Relaxed structures: VIr3In2

Films of VIr3In2 with (101) faces were cut to different thicknesses. Each has the bulk's composition, and bare surfaces. Indices refer to the conventional cell of the ordered crystal (P4/mmm). On the tetragonal axes of the simpler crystal in which V and In aren't told apart, (101) is of the type {301}. The in-plane lattice was held at the bulk's, and all atoms relaxed.

VIr3In2 (P4/mmm), relaxed in PBEsol (GPAW):
{"group": "P4/mmm", "cell": {"a": 2.901, "c": 11.052}, "sites": [["In", "2g", 0, 0, 0.3276], ["Ir", "1d", 0.5, 0.5, 0.5], ["Ir", "2h", 0.5, 0.5, 0.145], ["V", "1a", 0, 0, 0]]}

The (101) surface of VIr3In2 (P4/mmm), 5.6 Å film, relaxed in PBEsol (GPAW):
12
Lattice="11.4262 0 0 0 2.9006 0 0 0 17.7974" pbc="T T F"
In 7.336 0 6.491
Ir 1.048 1.45 6.671
In 3.236 0 7.529
V 10.821 0 7.662
Ir 5.601 1.45 7.946
Ir 8.754 1.45 8.378
Ir 0.463 1.45 9.419
Ir 3.617 1.45 9.852
V 9.822 0 10.135
In 5.981 0 10.269
Ir 8.169 1.45 11.126
In 1.881 0 11.306

The (101) surface of VIr3In2 (P4/mmm), 8.4 Å film, relaxed in PBEsol (GPAW):
18
Lattice="11.4262 0 0 0 2.9006 0 0 0 20.603" pbc="T T F"
In 7.184 0 6.512
Ir 0.837 1.45 6.718
Ir 5.106 1.45 7.593
V 10.607 0 7.835
In 2.858 0 7.985
Ir 8.616 1.45 8.496
Ir 0.526 1.45 9.378
In 6.38 0 9.492
V 9.954 0 10.301
Ir 4.24 1.45 10.301
In 2.101 0 11.111
Ir 7.955 1.45 11.225
Ir 11.291 1.45 12.107
In 5.623 0 12.618
V 9.3 0 12.768
Ir 3.375 1.45 13.01
Ir 7.644 1.45 13.885
In 1.297 0 14.091

The (101) surface of VIr3In2 (P4/mmm), 11.2 Å film, relaxed in PBEsol (GPAW):
24
Lattice="11.4262 0 0 0 2.9006 0 0 0 23.4086" pbc="T T F"
In 7.319 0 6.47
Ir 0.91 1.45 6.806
Ir 5.199 1.45 7.467
V 10.725 0 7.911
In 2.943 0 7.967
Ir 8.719 1.45 8.503
In 6.447 0 9.37
Ir 0.496 1.45 9.522
Ir 4.179 1.45 10.128
V 9.899 0 10.456
In 2.197 0 11.245
Ir 7.92 1.45 11.256
In 5.547 0 12.164
Ir 11.251 1.45 12.152
V 9.271 0 12.953
Ir 3.566 1.45 13.281
Ir 7.249 1.45 13.886
In 1.298 0 14.039
Ir 10.452 1.45 14.905
In 4.802 0 15.442
V 8.446 0 15.498
Ir 2.545 1.45 15.942
Ir 6.835 1.45 16.602
In 0.425 0 16.939
